Relaxed structures: Pm-3m Cu3Au(100) on Fm-3m Cu(100)

1 cell of Cu3Au(100) on 2 of Cu(100), with [001] along [001]; the film is strained by −4.2% and −4.2% in the plane and +5.0% along its normal. The learned potential PET-MAD placed the film on the substrate, for up to three pairs of terminations. DFT then relaxed up to 6 Å on each side of the interface, with the rest of the substrate held and the rest of the film rigid, and the same atoms of each slab alone.

The interface (4 Au and 26 Cu atoms), relaxed in r2SCAN+rVV10:
30
Lattice="2.5239 2.5239 0 -2.5239 2.5239 0 0 0 40.32" pbc="T T F"
Cu 0 2.523 7.199
Cu 0 5.047 7.199
Cu -1.263 3.784 8.917
Cu 1.261 3.784 8.917
Cu 0.001 0.001 10.695
Cu 0.001 2.525 10.695
Cu -1.262 1.262 12.449
Cu 1.262 1.262 12.449
Cu -2.523 2.524 14.205
Cu 0.001 2.524 14.21
Cu -1.26 1.263 15.97
Cu -1.26 3.787 15.97
Cu -2.521 2.525 17.721
Cu 0.003 2.525 17.731
Cu -1.258 1.264 19.485
Cu -1.258 3.787 19.485
Cu -2.519 2.526 21.422
Au 0.005 2.526 21.437
Cu -1.256 1.265 23.384
Cu -1.256 3.789 23.385
Cu -2.518 2.527 25.336
Au 0.006 2.527 25.336
Cu -1.256 1.265 27.292
Cu -1.256 3.789 27.292
Cu -2.516 2.527 29.236
Au 0.009 2.526 29.229
Cu -1.256 1.264 31.179
Cu -1.254 3.787 31.179
Cu -2.515 2.525 32.996
Au 0.009 2.525 33.166

The strained slab of Pm-3m Cu3Au(100) alone (4 Au and 12 Cu atoms), relaxed in r2SCAN+rVV10:
16
Lattice="2.5239 2.5239 0 -2.5239 2.5239 0 0 0 26.88" pbc="T T F"
Cu -1.252 1.267 6.635
Cu -1.252 3.791 6.635
Cu -2.515 2.53 8.526
Au 0.009 2.53 8.545
Cu -1.254 1.269 10.496
Cu -1.254 3.792 10.496
Cu -2.515 2.531 12.435
Au 0.009 2.531 12.435
Cu -1.253 1.269 14.39
Cu -1.253 3.793 14.39
Cu -2.513 2.53 16.334
Au 0.011 2.53 16.327
Cu -1.253 1.267 18.277
Cu -1.252 3.791 18.278
Cu -2.513 2.528 20.094
Au 0.011 2.528 20.265

The interface (4 Au and 26 Cu atoms), relaxed in r2SCAN+rVV10:
30
Lattice="2.5239 2.5239 0 -2.5239 2.5239 0 0 0 40.32" pbc="T T F"
Cu 0 2.523 7.133
Cu 0 5.047 7.133
Cu -1.263 3.784 8.851
Cu 1.261 3.784 8.851
Cu 0.001 0.001 10.629
Cu 0.001 2.525 10.629
Cu -1.262 1.262 12.383
Cu 1.262 1.262 12.383
Cu 0 0 14.141
Cu 0 2.524 14.141
Cu -1.262 1.262 15.898
Cu 1.262 1.262 15.905
Cu 0 0.001 17.658
Cu 0 2.524 17.658
Cu -1.261 1.263 19.601
Au 1.263 1.263 19.61
Cu 0.001 0.001 21.555
Cu 0.001 2.525 21.555
Cu -1.263 1.263 23.504
Au 1.261 1.263 23.506
Cu -0.001 0.001 25.456
Cu -0.001 2.525 25.456
Cu -1.263 1.263 27.411
Au 1.261 1.263 27.411
Cu -0.004 0.004 29.356
Cu -0.003 2.525 29.355
Cu -1.262 1.262 31.318
Au -1.26 3.786 31.304
Cu -2.522 2.523 33.231
Cu 0.001 2.522 33.231

The strained slab of Pm-3m Cu3Au(100) alone (4 Au and 12 Cu atoms), relaxed in r2SCAN+rVV10:
16
Lattice="2.5239 2.5239 0 -2.5239 2.5239 0 0 0 26.88" pbc="T T F"
Au 1.26 1.263 6.622
Cu -1.264 1.263 6.753
Cu -0.002 2.526 8.584
Cu 2.522 2.526 8.584
Cu -1.264 1.264 10.536
Au 1.26 1.264 10.548
Cu -0.003 0.002 12.486
Cu -0.003 2.526 12.486
Cu -1.265 1.264 14.441
Au 1.259 1.265 14.441
Cu -0.005 2.526 16.385
Cu 2.518 2.529 16.386
Au 1.262 1.263 18.334
Cu 1.26 3.787 18.348
Cu 0 0 20.261
Cu -0.001 2.523 20.261
